Relaxed structures: Fm-3m Ag(110) on F-43m AlAs(110)

2 cells of Ag(110) on 1 of AlAs(110), with [001] along [1-10]; the film is strained by −1.8% and −1.8% in the plane and +2.1% along its normal. The learned potential PET-MAD placed the film on the substrate, for up to three pairs of terminations. DFT then relaxed up to 6 Å on each side of the interface, with the rest of the substrate held and the rest of the film rigid, and the same atoms of each slab alone.

The strained slab of Fm-3m Ag(110) alone (Ag16), relaxed in r2SCAN+rVV10:
16
Lattice="4.0073 0 0 0 5.6672 0 0 0 24" pbc="T T F"
Ag 1.971 2.715 6.91
Ag 1.973 5.547 6.914
Ag 3.977 1.297 8.287
Ag 3.978 4.13 8.292
Ag 1.975 2.711 9.806
Ag 1.977 5.545 9.808
Ag 3.982 1.292 11.262
Ag 3.978 4.124 11.264
Ag 1.978 2.705 12.741
Ag 1.978 5.538 12.741
Ag 3.979 1.29 14.201
Ag 3.979 4.123 14.201
Ag 1.974 2.703 15.715
Ag 1.974 5.536 15.715
Ag 3.976 1.286 17.09
Ag 3.976 4.119 17.09
